Relaxed structures from a DFT study of GaEt3 adsorbed on bare W(110)

They can include metastable forms and reference structures, such as a clean host or a free molecule. Learned potentials proposed many of the starting structures, and made any amorphous part.

A slab (C6GaH15W64), relaxed in r2SCAN+rVV10 with the first 32 atoms held:
86
Lattice="10.9511 0 0 -3.6504 10.3248 0 0 0 28" pbc="T T F"
W 0.913 1.291 5
W 3.65 1.291 5
W 6.388 1.291 5
W 9.126 1.291 5
W 0 3.872 5
W 2.738 3.872 5
W 5.476 3.872 5
W 8.213 3.872 5
W -0.913 6.453 5
W 1.825 6.453 5
W 4.563 6.453 5
W 7.301 6.453 5
W -1.825 9.034 5
W 0.913 9.034 5
W 3.65 9.034 5
W 6.388 9.034 5
W 0 0 7.235
W 2.738 0 7.235
W 5.476 0 7.235
W 8.213 0 7.235
W -0.913 2.581 7.235
W 1.825 2.581 7.235
W 4.563 2.581 7.235
W 7.301 2.581 7.235
W -1.825 5.162 7.235
W 0.913 5.162 7.235
W 3.65 5.162 7.235
W 6.388 5.162 7.235
W -2.738 7.744 7.235
W 0 7.744 7.235
W 2.738 7.744 7.235
W 5.476 7.744 7.235
W 0.906 1.292 9.473
W 3.646 1.287 9.465
W 6.377 1.302 9.486
W 9.122 1.292 9.477
W 0 3.872 9.475
W 2.756 3.861 9.498
W 5.456 3.883 9.497
W 8.213 3.871 9.476
W 1.842 6.439 9.482
W 4.57 6.45 9.479
W -0.909 6.453 9.474
W 7.312 6.463 9.457
W -1.824 9.036 9.48
W 0.913 9.029 9.465
W 3.65 9.036 9.47
W 6.387 9.038 9.479
W 8.213 0.011 11.643
W 1.801 2.549 11.624
W 7.325 2.59 11.637
W 10.032 2.58 11.643
W -1.819 5.165 11.64
W 0.888 5.151 11.62
W 6.429 5.203 11.62
W 0.004 7.735 11.64
W 8.213 7.734 11.639
W 2.746 7.768 11.611
W 5.484 7.76 11.631
W -0.928 10.302 11.607
W 1.83 10.293 11.614
W 7.292 10.324 11.648
W 4.529 2.542 11.765
W 3.648 5.182 11.805
H 2.573 5.594 13.435
H 4.574 1.351 13.457
Ga 5.21 4.179 13.833
C 4.622 2.206 14.213
C 3.44 5.337 14.159
H 2.478 2.422 14.545
H 4.568 7.174 14.495
H 8.349 4.107 14.634
H 5.524 1.92 14.763
H 2.929 4.591 14.773
C 3.754 6.599 14.949
H 2.885 7.264 14.999
C 3.374 2.077 15.073
H 6.584 5.752 15.297
H 3.193 1.036 15.361
C 6.385 4.681 15.364
H 7.509 2.806 15.461
C 7.678 3.887 15.469
H 3.465 2.661 15.993
H 4.045 6.356 15.974
H 5.754 4.52 16.246
H 8.213 4.122 16.394

A slab (C6GaH15W64), relaxed in r2SCAN+rVV10 with the first 32 atoms held:
86
Lattice="10.9511 0 0 -3.6504 10.3248 0 0 0 28" pbc="T T F"
W 0.913 1.291 5
W 3.65 1.291 5
W 6.388 1.291 5
W 9.126 1.291 5
W 0 3.872 5
W 2.738 3.872 5
W 5.476 3.872 5
W 8.213 3.872 5
W -0.913 6.453 5
W 1.825 6.453 5
W 4.563 6.453 5
W 7.301 6.453 5
W -1.825 9.034 5
W 0.913 9.034 5
W 3.65 9.034 5
W 6.388 9.034 5
W 0 0 7.235
W 2.738 0 7.235
W 5.476 0 7.235
W 8.213 0 7.235
W -0.913 2.581 7.235
W 1.825 2.581 7.235
W 4.563 2.581 7.235
W 7.301 2.581 7.235
W -1.825 5.162 7.235
W 0.913 5.162 7.235
W 3.65 5.162 7.235
W 6.388 5.162 7.235
W -2.738 7.744 7.235
W 0 7.744 7.235
W 2.738 7.744 7.235
W 5.476 7.744 7.235
W 0.917 1.284 9.471
W 3.65 1.291 9.475
W 6.386 1.296 9.473
W 9.129 1.29 9.478
W -0.008 3.872 9.466
W 2.721 3.886 9.496
W 5.457 3.884 9.482
W 8.207 3.873 9.466
W -0.894 6.44 9.49
W 1.846 6.443 9.483
W 7.308 6.449 9.476
W 4.561 6.459 9.478
W -1.821 9.028 9.478
W 0.909 9.034 9.473
W 6.393 9.03 9.48
W 3.658 9.053 9.452
W 5.473 0.006 11.644
W 1.808 2.534 11.612
W 10.02 2.544 11.589
W 4.558 2.554 11.621
W 7.283 2.574 11.634
W 6.405 5.17 11.608
W -2.727 7.755 11.639
W 0.014 7.762 11.637
W 2.777 7.805 11.595
W 5.495 7.75 11.642
W -0.911 10.314 11.645
W 4.551 10.316 11.636
W 9.107 5.151 11.665
W 7.299 10.309 11.651
W 0.875 5.132 11.775
W 3.656 5.164 11.809
H 4.343 4.265 13.485
H 9.19 4.755 13.784
Ga 2.282 6.397 13.785
H 0.532 3.714 14.047
C 0.439 4.81 14.047
C 3.796 4.967 14.211
C -0.975 5.206 14.448
H -1.123 6.287 14.465
H 5.329 6.47 14.561
H 3.199 4.242 14.773
H 2.524 9.413 14.771
H 1.072 5.071 14.913
C 4.866 5.621 15.073
H 5.668 4.914 15.314
H -1.268 4.801 15.425
C 1.963 7.427 15.451
H 0.889 7.637 15.464
H 3.839 8.542 15.536
C 2.761 8.717 15.581
H 4.448 5.981 16.016
H 2.169 6.751 16.288
H 2.545 9.221 16.528

A slab (C6GaH15W64), relaxed in r2SCAN+rVV10 with the first 32 atoms held:
86
Lattice="10.9511 0 0 -3.6504 10.3248 0 0 0 28" pbc="T T F"
W 0.913 1.291 5
W 3.65 1.291 5
W 6.388 1.291 5
W 9.126 1.291 5
W 0 3.872 5
W 2.738 3.872 5
W 5.476 3.872 5
W 8.213 3.872 5
W -0.913 6.453 5
W 1.825 6.453 5
W 4.563 6.453 5
W 7.301 6.453 5
W -1.825 9.034 5
W 0.913 9.034 5
W 3.65 9.034 5
W 6.388 9.034 5
W 0 0 7.235
W 2.738 0 7.235
W 5.476 0 7.235
W 8.213 0 7.235
W -0.913 2.581 7.235
W 1.825 2.581 7.235
W 4.563 2.581 7.235
W 7.301 2.581 7.235
W -1.825 5.162 7.235
W 0.913 5.162 7.235
W 3.65 5.162 7.235
W 6.388 5.162 7.235
W -2.738 7.744 7.235
W 0 7.744 7.235
W 2.738 7.744 7.235
W 5.476 7.744 7.235
W 0.912 1.292 9.481
W 3.652 1.287 9.476
W 6.388 1.291 9.472
W 9.122 1.295 9.476
W -0.005 3.873 9.476
W 2.736 3.868 9.473
W 5.459 3.875 9.478
W 8.214 3.871 9.467
W 1.836 6.446 9.484
W 4.567 6.447 9.49
W -0.915 6.454 9.47
W 7.291 6.469 9.479
W -1.821 9.033 9.475
W 0.914 9.035 9.468
W 3.663 9.024 9.489
W 6.39 9.037 9.473
W 0.011 0.015 11.617
W 5.473 0.005 11.639
W 8.21 0.029 11.621
W 1.819 2.574 11.627
W 4.558 2.572 11.634
W 7.297 2.584 11.645
W 10.032 2.586 11.642
W 6.406 5.144 11.606
W 0.88 5.156 11.612
W 9.117 5.163 11.637
W -2.726 7.749 11.637
W -0.004 7.745 11.636
W 2.711 7.764 11.613
W -0.904 10.323 11.639
W 3.64 5.147 11.783
W 5.492 7.756 11.794
H 2.53 4.973 13.528
H 5.225 8.847 13.522
Ga 5.244 5.919 13.882
C 5.489 7.979 14.216
C 3.266 5.427 14.27
H 2.5 7.479 14.329
H 6.923 3.122 14.384
H 7.664 7.793 14.396
H 3.396 4.572 14.942
H 4.648 8.074 14.91
C 6.818 8.287 14.893
H 7.033 9.362 14.892
C 2.532 6.574 14.954
H 5.331 3.089 15.128
C 6.341 3.498 15.236
H 7.38 5.4 15.217
H 1.492 6.32 15.18
C 6.36 5.017 15.28
H 3.02 6.849 15.893
H 6.816 7.943 15.93
H 6.779 3.057 16.138
H 5.934 5.38 16.223

A slab (C6GaH15W64), relaxed in r2SCAN+rVV10 with the first 32 atoms held:
86
Lattice="10.9511 0 0 -3.6504 10.3248 0 0 0 28" pbc="T T F"
W 0.913 1.291 5
W 3.65 1.291 5
W 6.388 1.291 5
W 9.126 1.291 5
W 0 3.872 5
W 2.738 3.872 5
W 5.476 3.872 5
W 8.213 3.872 5
W -0.913 6.453 5
W 1.825 6.453 5
W 4.563 6.453 5
W 7.301 6.453 5
W -1.825 9.034 5
W 0.913 9.034 5
W 3.65 9.034 5
W 6.388 9.034 5
W 0 0 7.235
W 2.738 0 7.235
W 5.476 0 7.235
W 8.213 0 7.235
W -0.913 2.581 7.235
W 1.825 2.581 7.235
W 4.563 2.581 7.235
W 7.301 2.581 7.235
W -1.825 5.162 7.235
W 0.913 5.162 7.235
W 3.65 5.162 7.235
W 6.388 5.162 7.235
W -2.738 7.744 7.235
W 0 7.744 7.235
W 2.738 7.744 7.235
W 5.476 7.744 7.235
W 0.914 1.284 9.474
W 3.652 1.287 9.478
W 6.387 1.288 9.47
W 9.117 1.3 9.478
W -0.003 3.872 9.481
W 2.733 3.866 9.46
W 5.483 3.867 9.491
W 8.202 3.878 9.482
W -0.904 6.455 9.462
W 1.823 6.452 9.481
W 4.563 6.454 9.485
W 7.294 6.458 9.492
W -1.819 9.03 9.478
W 0.92 9.034 9.483
W 3.66 9.025 9.486
W 6.39 9.033 9.463
W 0.015 0.011 11.616
W 8.218 0.026 11.598
W -0.848 2.553 11.621
W 1.837 2.579 11.643
W 4.548 2.562 11.635
W 3.609 5.112 11.645
W 0.889 5.152 11.641
W 0.007 7.73 11.641
W -2.719 7.755 11.616
W -0.897 10.322 11.646
W 1.839 10.319 11.635
W 7.29 2.61 11.741
W 9.126 5.139 11.665
W 6.321 5.183 11.684
W 2.724 7.732 11.661
W 5.51 7.775 11.757
C 7.66 4.275 13.341
H 7.509 2.007 13.649
H 8.61 4.832 13.648
H 6.83 4.981 13.686
Ga 4.477 6.438 13.737
H 5.806 8.923 13.76
C 7.566 3.022 14.201
H 7.746 7.522 14.317
C 5.635 8.021 14.381
H 8.467 2.88 14.801
H 6.673 3.023 14.827
H 3.233 4.577 14.943
C 6.94 7.623 15.056
H 4.881 8.37 15.097
C 3.654 5.52 15.298
H 2.805 6.16 15.563
H 6.873 6.665 15.579
H 7.263 8.376 15.782
H 5.439 4.685 16.236
C 4.575 5.305 16.493
H 4.958 6.247 16.889
H 4.05 4.799 17.309

A slab (C6GaH15W64), relaxed in r2SCAN+rVV10 with the first 32 atoms held:
86
Lattice="10.9511 0 0 -3.6504 10.3248 0 0 0 28" pbc="T T F"
W 0.913 1.291 5
W 3.65 1.291 5
W 6.388 1.291 5
W 9.126 1.291 5
W 0 3.872 5
W 2.738 3.872 5
W 5.476 3.872 5
W 8.213 3.872 5
W -0.913 6.453 5
W 1.825 6.453 5
W 4.563 6.453 5
W 7.301 6.453 5
W -1.825 9.034 5
W 0.913 9.034 5
W 3.65 9.034 5
W 6.388 9.034 5
W 0 0 7.235
W 2.738 0 7.235
W 5.476 0 7.235
W 8.213 0 7.235
W -0.913 2.581 7.235
W 1.825 2.581 7.235
W 4.563 2.581 7.235
W 7.301 2.581 7.235
W -1.825 5.162 7.235
W 0.913 5.162 7.235
W 3.65 5.162 7.235
W 6.388 5.162 7.235
W -2.738 7.744 7.235
W 0 7.744 7.235
W 2.738 7.744 7.235
W 5.476 7.744 7.235
W 0.922 1.292 9.462
W 3.649 1.289 9.482
W 6.389 1.292 9.484
W 9.119 1.295 9.492
W 0.006 3.868 9.477
W 2.745 3.872 9.483
W 5.485 3.863 9.486
W 8.215 3.871 9.464
W -0.912 6.446 9.475
W 1.827 6.45 9.478
W 4.563 6.45 9.47
W 7.291 6.463 9.479
W -1.829 9.034 9.482
W 0.907 9.027 9.459
W 3.658 9.029 9.49
W 6.377 9.04 9.482
W -0.894 2.595 11.615
W 1.831 2.567 11.642
W -1.811 5.173 11.618
W 0.927 5.159 11.646
W 3.664 5.155 11.635
W 6.392 5.189 11.598
W -2.674 7.716 11.623
W 0.012 7.74 11.643
W 2.723 7.726 11.633
W -0.937 10.313 11.642
W 1.781 10.274 11.641
W 8.149 0.024 11.683
W 4.548 2.568 11.66
W 5.464 7.773 11.742
W 7.302 10.304 11.666
W 7.339 2.612 11.759
C 5.834 9.441 13.34
H 6.786 9.993 13.648
Ga 6.311 1.247 13.73
H 7.621 3.748 13.742
H 5.66 7.178 13.66
H 5.007 10.154 13.681
C 5.73 8.192 14.207
C 7.384 2.875 14.385
H 9.458 2.251 14.482
H 6.631 8.046 14.806
H 4.839 8.208 14.835
H 6.589 3.265 15.033
H 3.524 0.885 15.053
H 1.793 9.58 15.077
C 8.628 2.472 15.162
C 5.599 0.305 15.329
C 4.305 0.951 15.815
H 8.464 1.579 15.774
H 8.962 3.271 15.832
H 4.436 2.012 16.045
H 6.381 0.355 16.095
H 3.932 0.464 16.721

The free adsorbate (C6GaH15), relaxed in r2SCAN+rVV10:
22
C6GaH15
Ga 0 0 -0.082
C -1.245 2.681 0.136
C 0.094 1.969 -0.051
H -1.143 3.77 0.119
H -1.956 2.411 -0.649
H -1.711 2.415 1.087
H 0.805 2.265 0.729
H 0.567 2.283 -0.99
C -1.706 -2.42 0.07
C -1.752 -0.903 -0.109
H -1.274 -2.697 1.034
H -2.699 -2.875 0.019
H -1.092 -2.897 -0.698
H -2.23 -0.644 -1.062
H -2.388 -0.44 0.654
C 2.949 -0.263 0.053
C 1.66 -1.064 -0.123
H 3.051 0.509 -0.713
H 2.976 0.248 1.019
H 3.841 -0.894 -0.003
H 1.582 -1.848 0.638
H 1.671 -1.604 -1.078

A slab (C6GaH15W64), relaxed in rev-vdW-DF2 with the first 32 atoms held:
86
Lattice="10.9873 0 0 -3.6624 10.3589 0 0 0 28.0924" pbc="T T F"
W 0.916 1.295 5.016
W 3.662 1.295 5.016
W 6.409 1.295 5.016
W 9.156 1.295 5.016
W 0 3.885 5.016
W 2.747 3.885 5.016
W 5.494 3.885 5.016
W 8.24 3.885 5.016
W -0.916 6.474 5.016
W 1.831 6.474 5.016
W 4.578 6.474 5.016
W 7.325 6.474 5.016
W -1.831 9.064 5.016
W 0.916 9.064 5.016
W 3.662 9.064 5.016
W 6.409 9.064 5.016
W 0 0 7.259
W 2.747 0 7.259
W 5.494 0 7.259
W 8.24 0 7.259
W -0.916 2.59 7.259
W 1.831 2.59 7.259
W 4.578 2.59 7.259
W 7.325 2.59 7.259
W -1.831 5.179 7.259
W 0.916 5.179 7.259
W 3.662 5.179 7.259
W 6.409 5.179 7.259
W -2.747 7.77 7.259
W 0 7.77 7.259
W 2.747 7.77 7.259
W 5.494 7.77 7.259
W 0.924 1.289 9.507
W 3.678 1.286 9.533
W 6.396 1.303 9.517
W 9.157 1.296 9.496
W 0 3.884 9.5
W 2.754 3.879 9.504
W 5.495 3.889 9.498
W 8.243 3.882 9.505
W -0.912 6.472 9.503
W 1.829 6.475 9.498
W 4.578 6.479 9.496
W 7.325 6.473 9.508
W -1.835 9.061 9.497
W 0.902 9.076 9.521
W 3.652 9.071 9.499
W 6.406 9.062 9.495
W 8.264 0.012 11.642
W 1.805 2.611 11.644
W 3.661 5.207 11.646
W 2.746 7.746 11.648
W 7.298 10.352 11.65
W -0.915 2.594 11.676
W 7.344 2.61 11.661
W -1.827 5.174 11.682
W 0.912 5.178 11.676
W 6.415 5.19 11.662
W -0.015 7.742 11.662
W 5.486 7.775 11.67
W 8.228 7.754 11.654
W 4.593 2.635 11.754
W -0.949 10.325 11.762
W 1.863 10.341 11.762
H 2.692 9.596 13.538
H -2.002 10.106 13.601
H 4.574 3.645 13.708
Ga 4.158 0.941 13.895
C 2.135 10.167 14.364
C -1.233 10.35 14.41
C 4.311 2.87 14.493
H 7.187 1.476 14.636
H 2.157 3.268 14.567
H -0.427 8.331 14.668
H 1.702 9.325 14.927
H 1.881 0.766 14.97
H 5.205 2.901 15.138
C 6.857 0.564 15.161
C 3.052 3.355 15.21
C -1.031 9.072 15.221
H 4.095 10.307 15.331
H 3.13 4.416 15.5
H -1.992 8.587 15.459
H 6.468 0.866 16.146
H 2.861 2.768 16.122
H -0.513 9.278 16.171

A slab (C6GaH15W64), relaxed in vdW-DF2 with the first 32 atoms held:
86
Lattice="11.2424 0 0 -3.7475 10.5994 0 0 0 28.7448" pbc="T T F"
W 0.937 1.325 5.133
W 3.747 1.325 5.133
W 6.558 1.325 5.133
W 9.369 1.325 5.133
W 0 3.975 5.133
W 2.811 3.975 5.133
W 5.622 3.975 5.133
W 8.431 3.975 5.133
W -0.937 6.625 5.133
W 1.873 6.625 5.133
W 4.684 6.625 5.133
W 7.495 6.625 5.133
W -1.874 9.274 5.133
W 0.937 9.274 5.133
W 3.747 9.274 5.133
W 6.558 9.274 5.133
W 0 0 7.428
W 2.811 0 7.428
W 5.622 0 7.428
W 8.431 0 7.428
W -0.937 2.65 7.428
W 1.873 2.65 7.428
W 4.684 2.65 7.428
W 7.495 2.65 7.428
W -1.874 5.299 7.428
W 0.937 5.299 7.428
W 3.747 5.299 7.428
W 6.558 5.299 7.428
W -2.811 7.95 7.428
W 0 7.95 7.428
W 2.811 7.95 7.428
W 5.622 7.95 7.428
W 0.948 1.32 9.733
W 6.549 1.329 9.736
W 9.37 1.326 9.722
W 0.001 3.973 9.729
W 2.813 3.973 9.728
W 5.623 3.985 9.714
W 8.433 3.974 9.73
W -0.934 6.622 9.726
W 1.873 6.625 9.726
W 4.685 6.627 9.724
W 7.497 6.627 9.732
W -1.876 9.272 9.722
W 0.925 9.288 9.749
W 3.73 9.285 9.733
W 6.555 9.272 9.718
W 3.762 1.309 9.758
W 8.453 0.017 11.914
W 1.864 2.675 11.936
W 7.511 2.666 11.938
W 3.75 5.301 11.942
W 6.549 5.297 11.948
W -0.018 7.918 11.932
W 2.805 7.921 11.921
W 8.418 7.935 11.927
W 5.613 7.951 11.944
W 7.474 10.593 11.921
W -0.93 2.653 11.951
W 4.704 2.692 11.951
W 0.935 5.295 11.951
W 9.369 5.295 11.957
W -0.958 10.568 12.036
W 5.637 0.011 12.09
H 2.657 9.79 13.95
H -2.049 10.206 14.141
Ga 4.153 1.092 14.322
C 2.126 10.415 14.714
C -1.334 10.59 14.888
H 7.303 1.455 15.041
H 2.814 4.07 15.001
H -0.48 8.621 15.343
H 1.611 9.65 15.299
H 1.862 0.794 15.384
H 5.185 3.247 15.431
C 6.947 0.548 15.54
C 4.32 2.635 15.692
H 4.074 10.509 15.711
C 3.067 3.5 15.899
C -1.002 9.436 15.854
H 2.191 2.9 16.162
H -1.916 9.014 16.286
H 6.555 0.84 16.517
H 4.569 2.098 16.614
H 3.22 4.221 16.71
H -0.37 9.768 16.682

A slab (C6GaH15W64), relaxed in rev-vdW-DF2 with the first 32 atoms held:
86
Lattice="10.9873 0 0 -3.6624 10.3589 0 0 0 28.0924" pbc="T T F"
W 0.916 1.295 5.016
W 3.662 1.295 5.016
W 6.409 1.295 5.016
W 9.156 1.295 5.016
W 0 3.885 5.016
W 2.747 3.885 5.016
W 5.494 3.885 5.016
W 8.24 3.885 5.016
W -0.916 6.474 5.016
W 1.831 6.474 5.016
W 4.578 6.474 5.016
W 7.325 6.474 5.016
W -1.831 9.064 5.016
W 0.916 9.064 5.016
W 3.662 9.064 5.016
W 6.409 9.064 5.016
W 0 0 7.259
W 2.747 0 7.259
W 5.494 0 7.259
W 8.24 0 7.259
W -0.916 2.59 7.259
W 1.831 2.59 7.259
W 4.578 2.59 7.259
W 7.325 2.59 7.259
W -1.831 5.179 7.259
W 0.916 5.179 7.259
W 3.662 5.179 7.259
W 6.409 5.179 7.259
W -2.747 7.77 7.259
W 0 7.77 7.259
W 2.747 7.77 7.259
W 5.494 7.77 7.259
W 0.924 1.296 9.491
W 3.661 1.293 9.508
W 6.412 1.297 9.512
W 9.15 1.299 9.52
W 0.007 3.881 9.505
W 2.754 3.884 9.512
W 5.503 3.876 9.512
W 8.242 3.883 9.493
W -0.915 6.467 9.503
W 1.833 6.472 9.506
W 4.579 6.471 9.499
W 7.316 6.485 9.505
W -1.834 9.066 9.508
W 0.91 9.056 9.484
W 3.67 9.057 9.517
W 6.397 9.069 9.51
W -0.895 2.604 11.649
W 6.414 5.208 11.63
W 8.174 0.027 11.714
W 1.839 2.576 11.675
W 4.563 2.578 11.692
W -1.814 5.191 11.653
W 0.931 5.176 11.68
W 3.677 5.173 11.67
W -2.685 7.741 11.654
W 0.012 7.767 11.675
W 2.733 7.75 11.668
W -0.939 10.347 11.677
W 1.786 10.308 11.67
W 7.328 10.336 11.698
W 7.364 2.617 11.788
W 5.484 7.803 11.772
C 5.843 9.475 13.383
H 5.692 7.2 13.703
H 6.806 10.029 13.686
H 5.018 10.196 13.732
Ga 6.316 1.26 13.782
H 7.64 3.795 13.769
C 5.741 8.222 14.254
C 7.406 2.917 14.421
H 9.491 2.294 14.523
H 6.642 8.087 14.87
H 4.836 8.23 14.877
H 6.6 3.307 15.068
H 3.538 0.922 15.159
C 8.653 2.522 15.206
H 1.795 9.623 15.15
C 5.621 0.32 15.41
H 8.491 1.629 15.832
C 4.336 0.973 15.917
H 8.987 3.336 15.871
H 6.424 0.363 16.166
H 4.481 2.036 16.166
H 3.963 0.472 16.826

A slab (C6GaH15W64), relaxed in vdW-DF2 with the first 32 atoms held:
86
Lattice="11.2424 0 0 -3.7475 10.5994 0 0 0 28.7448" pbc="T T F"
W 0.937 1.325 5.133
W 3.747 1.325 5.133
W 6.558 1.325 5.133
W 9.369 1.325 5.133
W 0 3.975 5.133
W 2.811 3.975 5.133
W 5.622 3.975 5.133
W 8.431 3.975 5.133
W -0.937 6.625 5.133
W 1.873 6.625 5.133
W 4.684 6.625 5.133
W 7.495 6.625 5.133
W -1.874 9.274 5.133
W 0.937 9.274 5.133
W 3.747 9.274 5.133
W 6.558 9.274 5.133
W 0 0 7.428
W 2.811 0 7.428
W 5.622 0 7.428
W 8.431 0 7.428
W -0.937 2.65 7.428
W 1.873 2.65 7.428
W 4.684 2.65 7.428
W 7.495 2.65 7.428
W -1.874 5.299 7.428
W 0.937 5.299 7.428
W 3.747 5.299 7.428
W 6.558 5.299 7.428
W -2.811 7.95 7.428
W 0 7.95 7.428
W 2.811 7.95 7.428
W 5.622 7.95 7.428
W 0.945 1.322 9.724
W 3.751 1.32 9.73
W 9.37 1.318 9.745
W 0.003 3.977 9.727
W 2.815 3.974 9.732
W 5.623 3.975 9.728
W 8.433 3.978 9.71
W -0.935 6.627 9.73
W 1.874 6.619 9.731
W 4.687 6.623 9.725
W 7.5 6.627 9.717
W -1.885 9.283 9.733
W 0.932 9.273 9.719
W 3.732 9.277 9.726
W 6.545 9.286 9.744
W 6.567 1.311 9.754
W 2.792 0.003 11.933
W 1.891 2.649 11.947
W -0.92 2.692 11.906
W 6.556 5.291 11.931
W 9.361 5.304 11.938
W 5.614 7.907 11.919
W 8.434 7.93 11.94
W 0.004 7.955 11.936
W 2.811 7.952 11.927
W 4.676 2.661 11.96
W 7.526 2.669 11.973
W 0.947 5.304 11.952
W 3.747 5.285 11.955
W 1.895 10.583 11.997
W 7.487 10.572 12.01
W 8.483 0.011 12.079
C 5.989 10.512 14.081
H 7.124 10.574 14.093
Ga 6.407 1.424 14.22
H 9.473 0.855 14.564
H 5.947 8.365 14.605
H 1.36 9.72 14.843
H 8.014 3.397 15.019
C 5.652 9.334 15.03
H 4.581 9.29 15.236
C 5.413 0.008 15.394
H 3.433 0.942 15.386
C 7.25 2.807 15.526
H 6.418 3.484 15.745
H 6.179 9.432 15.987
C 4.211 0.66 16.102
H 2.441 10.303 16.105
H 8.63 1.479 16.603
H 4.495 1.563 16.651
C 7.805 2.165 16.812
H 0.012 10.567 16.822
H 7.04 1.603 17.353
H 8.188 2.933 17.493
